Relaxed structures: P4bm Ba2TiSi2O8(100) on I-42d SiO2(101)

2 cells of Ba2TiSi2O8(100) on 4 of SiO2(101), with [011] along [010]; the film is strained by +0.8% and −3.3% in the plane and +0.9% along its normal. The learned potential PET-MAD placed the film on the substrate, for up to three pairs of terminations. DFT then relaxed up to 6 Å on each side of the interface, with the rest of the substrate held and the rest of the film rigid, and the same atoms of each slab alone.

The interface (20 Ba, 160 O, 60 Si and 10 Ti atoms), relaxed in r2SCAN+rVV10:
250
Lattice="-9.7713 0 0 -4.8856 -8.7825 0 0 0 57.6" pbc="T T F"
O -11.187 -6.924 7.281
O -6.301 -6.924 7.281
O -13.123 -8.435 8.594
O -8.237 -8.435 8.594
Si -11.746 -7.492 8.576
Si -6.86 -7.492 8.576
O -10.792 -8.552 9.473
O -5.907 -8.552 9.473
Si -9.273 -0.116 9.665
Si -4.388 -0.116 9.665
O -12.079 -6.423 9.837
O -7.193 -6.423 9.837
O -9.215 -1.656 10.178
O -4.329 -1.656 10.178
O -13.736 -7.893 11.272
O -8.851 -7.893 11.272
Si -12.434 -6.691 11.344
Si -7.548 -6.691 11.344
O -11.158 -3.329 11.354
O -6.272 -3.329 11.354
Si -9.934 -2.278 11.507
Si -5.048 -2.278 11.507
O -7.99 -5.33 12.076
O -3.104 -5.33 12.076
O -11.269 -7.283 12.296
O -6.383 -7.283 12.296
O -5.637 -0.977 12.289
O -0.752 -0.977 12.289
Si -7.429 -3.827 12.395
Si -2.543 -3.827 12.395
O -8.734 -2.9 12.366
O -3.848 -2.9 12.366
Si -10.018 -8.256 12.48
Si -5.133 -8.256 12.48
O -14.13 -8.075 13.875
O -9.244 -8.075 13.875
O -11.687 -3.684 13.875
O -6.801 -3.684 13.875
Si -9.771 -8.154 15.398
Si -4.886 -8.154 15.398
Si -7.329 -3.762 15.398
Si -2.443 -3.762 15.398
O -8.55 -4.814 15.467
O -3.664 -4.814 15.467
O -6.107 -0.422 15.467
O -1.221 -0.422 15.467
O -10.299 -6.716 15.905
O -5.413 -6.716 15.905
O -7.856 -2.325 15.905
O -2.97 -2.325 15.905
O -13.435 -8.618 16.343
O -8.55 -8.618 16.343
O -10.993 -4.227 16.343
O -6.107 -4.227 16.343
Si -9.771 -5.279 16.413
Si -4.886 -5.279 16.413
Si -7.329 -0.887 16.413
Si -2.443 -0.887 16.413
O -9.244 -5.357 17.935
O -4.359 -5.357 17.935
O -6.801 -0.966 17.935
O -1.916 -0.966 17.935
O -10.993 -6.487 19.527
O -6.107 -6.487 19.527
Si -9.771 -5.436 19.457
Si -4.886 -5.436 19.457
O -8.55 -2.096 19.527
O -3.664 -2.096 19.527
Si -7.328 -1.044 19.457
Si -2.443 -1.044 19.457
O -12.741 -8.389 19.965
O -7.856 -8.389 19.965
O -10.299 -3.998 19.965
O -5.413 -3.998 19.965
O -8.55 -5.901 20.403
O -3.664 -5.901 20.403
O -6.107 -1.509 20.403
O -1.221 -1.509 20.403
Si -12.214 -6.952 20.473
Si -7.329 -6.952 20.473
Si -9.771 -2.561 20.473
Si -4.886 -2.561 20.473
O -11.687 -7.03 21.995
O -6.801 -7.03 21.995
O -9.244 -2.639 21.995
O -4.359 -2.639 21.995
O -12.238 -4.915 23.265
Si -12.284 -6.528 23.395
O -8.812 -7.395 23.462
Si -7.277 -6.905 23.514
Si -9.262 -2.435 23.615
Si -4.545 -2.275 23.576
O -4.001 -7.052 23.725
O -9.461 -0.861 23.888
O -7.217 -5.364 23.95
O -5.158 -0.823 24.008
O -3.026 -2.379 24.118
O -5.406 -3.444 24.285
O -10.417 -3.329 24.314
Si -2.199 -3.747 24.354
O -7.91 -2.903 24.376
Si -9.893 -8.045 24.454
O -6.353 -7.802 24.501
O -11.293 -7.229 24.467
Si -4.774 -8.203 24.58
Si -6.825 -4.039 24.764
O -2.728 -4.426 25.701
O -9.34 -7.729 25.944
O -13.983 -8.27 26.095
O -6.747 -4.459 26.34
O -10.519 -5.338 27.015
Si -9.661 -6.722 27.172
Si -12.116 -4.945 27.17
Si -4.256 -7.49 27.54
O -5.75 -6.785 27.467
O -12.971 -6.26 27.538
Si -6.726 -5.503 27.597
O -8.217 -6.205 27.715
O -2.674 -3.631 28.085
O -10.443 -7.596 28.233
O -13.984 -8.511 28.777
O -6.515 -4.78 28.999
Ba -6.933 -8.607 29.47
Ba -9.091 -4.058 29.565
Si -2.78 -3.823 29.728
Si -10.302 -8.025 29.789
O -4.523 -0.538 29.884
O -11.546 -5.013 29.97
O -4.258 -3.953 30.321
O -11.748 -8.016 30.463
O -2.211 -2.431 30.468
O -7.762 -1.891 30.475
O -9.52 -6.76 30.555
Ti -8.385 -0.339 30.651
Ti -5.73 -5.086 30.808
O -5.107 -6.649 30.923
O -10.191 -0.884 31.278
O -7.589 -5.394 31.439
Si -8.474 -6.706 31.833
Si -10.928 -2.253 31.77
O -7.709 -8.095 31.896
O -10.029 -3.554 31.881
Ba -4.548 -1.657 32.176
Ba -11.838 -5.976 32.295
O -13.006 -8.629 32.578
O -5.566 -4.226 32.568
O -9.25 -6.383 33.228
O -1.941 -2.002 33.173
Ba -5.8 -8.123 33.606
Ba -8.252 -3.754 33.669
O -6.513 -1.558 33.945
Si -7.304 -0.18 33.932
O -4.057 -5.956 34.015
Si -4.836 -4.579 33.968
O -11.283 -7.673 34.384
O -3.955 -3.282 34.384
O -8.552 -8.627 35.049
Ti -9.501 -7.224 35.042
O -10.995 -4.235 35.049
Ti -2.173 -2.833 35.042
O -6.071 -4.607 35.07
O -8.514 -0.215 35.07
O -8.266 -5.829 35.706
O -0.937 -1.438 35.706
O -5.886 -7.044 36.133
O -8.329 -2.653 36.133
Si -6.714 -5.691 36.153
Si -9.157 -1.299 36.153
Ba -13.023 -6.617 36.552
Ba -5.695 -2.225 36.552
O -10.334 -7.114 36.826
O -3.006 -2.723 36.826
O -6.668 -4.916 37.579
O -9.111 -0.525 37.579
Ba -9.36 -4.421 37.849
Ba -2.031 -0.03 37.849
Si -10.378 -7.887 38.252
O -11.993 -4.849 38.271
Si -3.049 -3.496 38.252
O -4.665 -0.458 38.271
O -11.929 -8.024 38.702
O -4.6 -3.632 38.702
O -9.733 -6.803 39.333
O -2.405 -2.411 39.333
O -4.888 -6.432 39.357
Ti -5.837 -5.028 39.363
O -7.331 -2.041 39.357
Ti -8.279 -0.637 39.363
O -7.618 -5.48 40.021
O -10.061 -1.088 40.021
O -7.712 -8.146 40.413
Si -8.504 -6.772 40.447
O -10.155 -3.755 40.413
Si -10.947 -2.38 40.447
Ba -11.925 -5.96 40.806
Ba -4.597 -1.569 40.806
O -12.876 -8.617 41.148
O -5.548 -4.225 41.148
O -9.212 -6.422 41.865
O -1.883 -2.031 41.865
Ba -5.818 -8.154 42.204
Ba -8.261 -3.763 42.204
O -4.048 -5.948 42.6
Si -4.841 -4.574 42.566
O -6.49 -1.557 42.6
Si -7.284 -0.183 42.566
O -11.283 -7.673 42.992
O -3.955 -3.282 42.992
Ti -9.501 -7.224 43.65
Ti -2.173 -2.833 43.65
O -8.552 -8.627 43.657
O -6.071 -4.607 43.678
O -10.995 -4.235 43.657
O -8.514 -0.215 43.678
O -8.266 -5.829 44.314
O -0.937 -1.438 44.314
O -5.891 -7.056 44.678
Si -6.703 -5.705 44.717
O -8.334 -2.665 44.678
Si -9.146 -1.314 44.717
Ba -12.97 -6.563 45.199
Ba -5.641 -2.172 45.199
O -10.4 -7.323 45.463
O -3.072 -2.932 45.463
O -6.592 -4.885 46.13
O -9.035 -0.494 46.13
Ba -6.86 -8.723 46.477
Ba -9.303 -4.332 46.477
Si -10.22 -7.9 46.985
O -11.906 -4.913 47.002
Si -2.891 -3.509 46.985
O -4.577 -0.522 47.002
O -4.828 -6.524 47.525
O -7.271 -2.133 47.525
O -11.703 -8.048 47.741
O -9.301 -6.736 47.741
O -4.374 -3.657 47.741
O -1.972 -2.344 47.741
Ti -5.712 -5.121 47.77
Ti -8.154 -0.73 47.77
O -7.19 -5.537 48.831
O -9.633 -1.146 48.831
O -7.418 -8.191 48.914
O -9.86 -3.799 48.914
Si -8.21 -6.817 49.104
Si -10.653 -2.426 49.104
Ba -11.315 -5.648 49.602
Ba -3.986 -1.257 49.602
O -9.236 -6.823 50.321
O -1.907 -2.431 50.321

The strained slab of P4bm Ba2TiSi2O8(100) alone (20 Ba, 80 O, 20 Si and 10 Ti atoms), relaxed in r2SCAN+rVV10:
130
Lattice="-9.7713 0 0 -4.8856 -8.7825 0 0 0 35.84" pbc="T T F"
O -10.008 -7.31 6.942
O -2.688 -2.914 6.939
Ba -9.851 -4.916 7.67
Ba -2.528 -0.523 7.667
Si -10.513 -8.188 8.171
Si -3.186 -3.795 8.167
O -12.172 -5.173 8.359
O -4.846 -0.784 8.366
O -12.127 -8.455 8.465
O -4.799 -4.066 8.464
O -10.029 -7.176 9.505
O -7.729 -5.725 9.532
Ti -5.834 -5.191 9.545
O -2.7 -2.785 9.502
O -10.171 -1.335 9.532
Ti -8.276 -0.801 9.544
O -5.01 -6.625 9.824
O -7.453 -2.236 9.823
O -7.762 -8.323 10.263
Si -8.579 -6.953 10.29
O -10.206 -3.933 10.264
Si -11.022 -2.562 10.288
Ba -12.035 -6.012 10.768
Ba -4.7 -1.618 10.774
O -12.94 -8.689 11.18
O -5.611 -4.296 11.18
O -8.995 -6.476 11.801
O -1.668 -2.086 11.8
Ba -5.92 -8.191 12.159
Ba -8.364 -3.8 12.159
O -4.064 -5.978 12.645
Si -4.834 -4.602 12.591
O -6.507 -1.587 12.645
Si -7.277 -0.21 12.591
O -11.286 -7.68 12.969
O -3.957 -3.289 12.969
O -8.554 -8.633 13.633
Ti -9.504 -7.23 13.626
O -10.997 -4.242 13.633
Ti -2.175 -2.839 13.626
O -6.073 -4.613 13.655
O -8.516 -0.222 13.655
O -8.268 -5.835 14.29
O -0.94 -1.444 14.29
O -5.889 -7.051 14.717
Si -6.716 -5.697 14.737
O -8.332 -2.659 14.717
Si -9.159 -1.306 14.737
Ba -13.025 -6.623 15.137
Ba -5.697 -2.232 15.137
O -10.337 -7.12 15.41
O -3.009 -2.729 15.41
O -6.671 -4.923 16.163
O -9.113 -0.531 16.163
Ba -9.362 -4.427 16.433
Ba -2.034 -0.036 16.433
Si -10.38 -7.894 16.836
Si -3.052 -3.502 16.836
O -11.996 -4.856 16.856
O -4.668 -0.465 16.856
O -11.931 -8.03 17.287
O -4.603 -3.639 17.287
O -9.736 -6.809 17.918
O -4.891 -6.438 17.942
Ti -5.839 -5.035 17.947
O -2.407 -2.418 17.918
O -7.334 -2.047 17.942
Ti -8.282 -0.643 17.947
O -7.621 -5.486 18.606
O -10.063 -1.095 18.606
O -7.715 -8.152 18.997
Si -8.507 -6.778 19.031
O -10.157 -3.761 18.997
Si -10.95 -2.387 19.031
Ba -11.928 -5.967 19.391
Ba -4.599 -1.576 19.391
O -12.879 -8.623 19.733
O -5.55 -4.232 19.733
O -9.214 -6.428 20.449
O -1.886 -2.037 20.449
Ba -5.821 -8.16 20.788
Ba -8.264 -3.769 20.788
O -4.05 -5.955 21.184
Si -4.843 -4.581 21.151
O -6.493 -1.564 21.184
Si -7.286 -0.19 21.151
O -11.286 -7.68 21.577
O -3.957 -3.289 21.577
O -8.554 -8.633 22.241
Ti -9.504 -7.23 22.234
O -10.997 -4.242 22.241
Ti -2.175 -2.839 22.234
O -6.073 -4.613 22.263
O -8.516 -0.222 22.263
O -8.268 -5.835 22.898
O -0.94 -1.444 22.898
O -5.894 -7.063 23.263
Si -6.706 -5.712 23.301
O -8.337 -2.672 23.263
Si -9.149 -1.321 23.301
Ba -12.973 -6.57 23.783
Ba -5.644 -2.178 23.783
O -10.403 -7.33 24.048
O -3.074 -2.938 24.048
O -6.595 -4.892 24.715
O -9.037 -0.501 24.715
Ba -6.862 -8.729 25.062
Ba -9.305 -4.338 25.062
Si -10.222 -7.907 25.57
O -11.908 -4.92 25.587
Si -2.894 -3.515 25.57
O -4.58 -0.528 25.587
O -4.831 -6.531 26.11
O -7.274 -2.139 26.11
O -11.706 -8.054 26.325
O -9.303 -6.742 26.326
O -4.377 -3.663 26.325
O -1.975 -2.351 26.326
Ti -5.714 -5.128 26.355
Ti -8.157 -0.736 26.355
O -7.192 -5.544 27.415
O -9.635 -1.153 27.415
O -7.42 -8.197 27.499
O -9.863 -3.806 27.499
Si -8.212 -6.824 27.688
Si -10.655 -2.432 27.688
Ba -11.317 -5.654 28.187
Ba -3.989 -1.263 28.187
O -9.238 -6.829 28.905
O -1.91 -2.438 28.905

The interface (20 Ba, 160 O, 60 Si and 10 Ti atoms), relaxed in r2SCAN+rVV10:
250
Lattice="-9.7713 0 0 -4.8856 -8.7825 0 0 0 56" pbc="T T F"
O -11.681 -6.268 6.914
O -6.796 -6.268 6.914
Si -12.254 -6.561 8.306
Si -7.369 -6.561 8.306
O -13.494 -7.641 8.483
O -8.608 -7.641 8.483
O -11.11 -3.245 8.515
O -6.225 -3.245 8.515
Si -10.04 -2.191 8.968
Si -5.154 -2.191 8.968
O -5.521 -0.689 9.003
O -0.635 -0.689 9.003
O -8.03 -5.207 9.091
O -3.144 -5.207 9.091
O -8.594 -2.635 9.34
O -3.708 -2.635 9.34
Si -9.822 -7.939 9.462
Si -4.936 -7.939 9.462
O -11.121 -7.025 9.452
O -6.236 -7.025 9.452
Si -7.444 -3.815 9.48
Si -2.558 -3.815 9.48
O -14.155 -8.125 10.973
O -9.269 -8.125 10.973
O -11.702 -3.647 10.96
O -6.816 -3.647 10.96
Si -9.771 -8.154 12.507
Si -4.886 -8.154 12.507
Si -7.329 -3.762 12.507
Si -2.443 -3.762 12.507
O -8.55 -4.814 12.577
O -3.664 -4.814 12.577
O -6.107 -0.422 12.577
O -1.221 -0.422 12.577
O -10.299 -6.716 13.015
O -5.413 -6.716 13.015
O -7.856 -2.325 13.015
O -2.97 -2.325 13.015
O -13.435 -8.618 13.453
O -8.55 -8.618 13.453
Si -9.771 -5.279 13.522
Si -4.886 -5.279 13.522
O -10.993 -4.227 13.453
O -6.107 -4.227 13.453
Si -7.329 -0.887 13.522
Si -2.443 -0.887 13.522
O -9.244 -5.357 15.045
O -4.359 -5.357 15.045
O -6.801 -0.966 15.045
O -1.916 -0.966 15.045
O -10.993 -6.487 16.637
O -6.107 -6.487 16.637
Si -9.771 -5.436 16.567
Si -4.886 -5.436 16.567
O -8.55 -2.096 16.637
O -3.664 -2.096 16.637
Si -7.328 -1.044 16.567
Si -2.443 -1.044 16.567
O -12.741 -8.389 17.075
O -7.856 -8.389 17.075
O -10.299 -3.998 17.075
O -5.413 -3.998 17.075
O -8.55 -5.901 17.513
O -3.664 -5.901 17.513
O -6.107 -1.509 17.513
O -1.221 -1.509 17.513
Si -12.214 -6.952 17.582
Si -7.329 -6.952 17.582
Si -9.771 -2.561 17.582
Si -4.886 -2.561 17.582
O -11.687 -7.03 19.105
O -6.801 -7.03 19.105
O -9.244 -2.639 19.105
O -4.359 -2.639 19.105
Si -12.214 -7.109 20.627
Si -7.329 -7.109 20.627
Si -9.771 -2.718 20.627
Si -4.886 -2.718 20.627
O -13.435 -8.16 20.697
O -8.55 -8.16 20.697
O -10.993 -3.769 20.697
O -6.107 -3.769 20.697
O -12.741 -5.672 21.134
O -7.856 -5.672 21.134
O -10.298 -1.28 21.134
O -5.413 -1.28 21.134
Si -9.754 -8.641 21.635
O -10.991 -7.595 21.591
O -6.098 -7.568 21.568
O -8.572 -3.181 21.565
O -3.657 -3.193 21.584
Si -4.889 -8.627 21.654
Si -2.434 -4.255 21.655
Si -7.332 -4.196 21.655
O -11.676 -4.548 23.14
O -4.207 -0.153 23.062
O -14.192 -8.747 23.201
O -6.795 -3.809 23.162
O -8.272 -6.125 24.321
Si -6.848 -2.811 24.461
O -5.558 -1.839 24.594
Si -4.602 -0.514 24.575
Si -11.788 -4.849 24.724
O -8.09 -1.784 24.656
Si -9.261 -0.66 24.653
O -5.588 -6.188 24.915
O -10.586 -1.526 25.006
O -10.052 -7.92 25.171
O -12.779 -6.041 25.178
Si -7.049 -5.612 25.255
O -10.308 -5.11 25.288
O -2.68 -3.475 25.276
O -3.268 -0.885 25.41
Si -9.384 -6.473 25.646
O -6.965 -3.975 25.618
Si -2.183 -2.024 25.699
O -14.024 -8.274 25.804
Si -4.341 -6.588 25.918
O -7.769 -6.254 26.587
O -10.036 -6.564 27.187
O -1.924 -2.123 27.301
O -4.729 -6.146 27.415
Ba -6.401 -8.271 28.081
Ba -8.704 -4.159 28.073
O -4.03 -0.057 28.319
Si -9.865 -7.581 28.403
O -11.165 -4.478 28.503
Si -2.329 -3.223 28.492
O -3.9 -3.559 28.689
O -11.385 -7.92 28.88
Ti -4.862 -5.088 29.413
O -9.177 -6.566 29.597
O -6.784 -5.449 29.732
O -1.909 -2.244 29.783
O -9.462 -0.795 29.768
Ti -7.592 -0.302 29.79
O -6.808 -1.795 29.914
O -4.039 -6.383 30.071
Si -7.794 -6.52 30.527
O -9.395 -3.388 30.527
O -7.108 -7.953 30.589
Si -10.237 -2.034 30.564
Ba -4.158 -1.326 30.696
Ba -11.21 -5.534 30.994
O -4.759 -4.01 31.245
O -12.175 -8.278 31.419
O -8.269 -5.978 31.984
O -10.622 -1.58 32.063
Ba -5.149 -7.732 32.421
Ba -7.516 -3.365 32.367
Si -4.049 -4.177 32.713
Si -11.357 -8.569 32.796
O -5.696 -1.162 32.807
O -3.243 -5.539 32.855
O -10.493 -7.248 33.151
O -3.165 -2.856 33.151
O -12.609 -8.572 33.837
O -7.762 -8.201 33.816
Ti -8.711 -6.798 33.809
O -5.281 -4.181 33.837
O -10.204 -3.809 33.816
Ti -1.383 -2.407 33.809
O -7.476 -5.403 34.472
O -9.918 -1.012 34.472
O -5.096 -6.618 34.9
Si -5.924 -5.265 34.92
O -7.539 -2.227 34.9
Si -8.367 -0.874 34.92
Ba -12.233 -6.191 35.319
Ba -4.904 -1.8 35.319
O -9.544 -6.688 35.593
O -2.216 -2.297 35.593
O -5.878 -4.49 36.345
O -8.321 -0.099 36.345
Ba -6.127 -8.386 36.615
Ba -8.57 -3.995 36.615
Si -9.588 -7.461 37.019
O -11.203 -4.423 37.038
Si -2.259 -3.07 37.019
O -3.875 -0.032 37.038
O -11.139 -7.598 37.469
O -3.81 -3.207 37.469
O -8.943 -6.377 38.1
O -4.098 -6.006 38.124
Ti -5.046 -4.603 38.13
O -1.615 -1.986 38.1
O -6.541 -1.615 38.124
Ti -7.489 -0.211 38.13
O -6.828 -5.054 38.788
O -9.271 -0.663 38.788
O -6.922 -7.72 39.179
Si -7.714 -6.346 39.214
O -9.365 -3.329 39.179
Si -10.157 -1.955 39.214
Ba -11.135 -5.535 39.573
Ba -3.807 -1.143 39.573
O -12.086 -8.191 39.915
O -4.758 -3.8 39.915
O -8.422 -5.996 40.631
O -1.093 -1.605 40.631
Ba -5.028 -7.728 40.97
Ba -7.471 -3.337 40.97
Si -11.379 -8.54 41.333
Si -4.051 -4.149 41.333
O -3.257 -5.522 41.366
O -5.7 -1.131 41.366
O -10.493 -7.248 41.759
O -3.165 -2.856 41.759
O -12.609 -8.572 42.445
O -7.762 -8.201 42.423
Ti -8.711 -6.798 42.416
O -5.281 -4.181 42.445
O -10.204 -3.809 42.423
Ti -1.383 -2.407 42.416
O -7.476 -5.403 43.08
O -9.918 -1.012 43.08
O -5.101 -6.631 43.445
O -7.544 -2.24 43.445
Si -5.913 -5.28 43.483
Si -8.356 -0.888 43.483
Ba -12.18 -6.137 43.966
Ba -4.851 -1.746 43.966
O -9.61 -6.897 44.23
O -2.282 -2.506 44.23
O -5.802 -4.459 44.897
O -8.245 -0.068 44.897
Ba -6.07 -8.297 45.244
Ba -8.512 -3.906 45.244
Si -9.429 -7.474 45.752
O -11.116 -4.487 45.769
Si -2.101 -3.083 45.752
O -3.787 -0.096 45.769
O -4.038 -6.098 46.292
O -6.481 -1.707 46.292
O -10.913 -7.622 46.508
O -8.511 -6.31 46.508
Ti -4.921 -4.695 46.537
O -3.584 -3.231 46.508
O -1.182 -1.919 46.508
Ti -7.364 -0.304 46.537
O -6.4 -5.112 47.597
O -8.843 -0.72 47.597
O -6.628 -7.765 47.681
O -9.07 -3.374 47.681
Si -7.42 -6.391 47.87
Si -9.863 -2 47.87
Ba -10.524 -5.222 48.369
Ba -3.196 -0.831 48.369
O -8.446 -6.397 49.088
O -1.117 -2.006 49.088
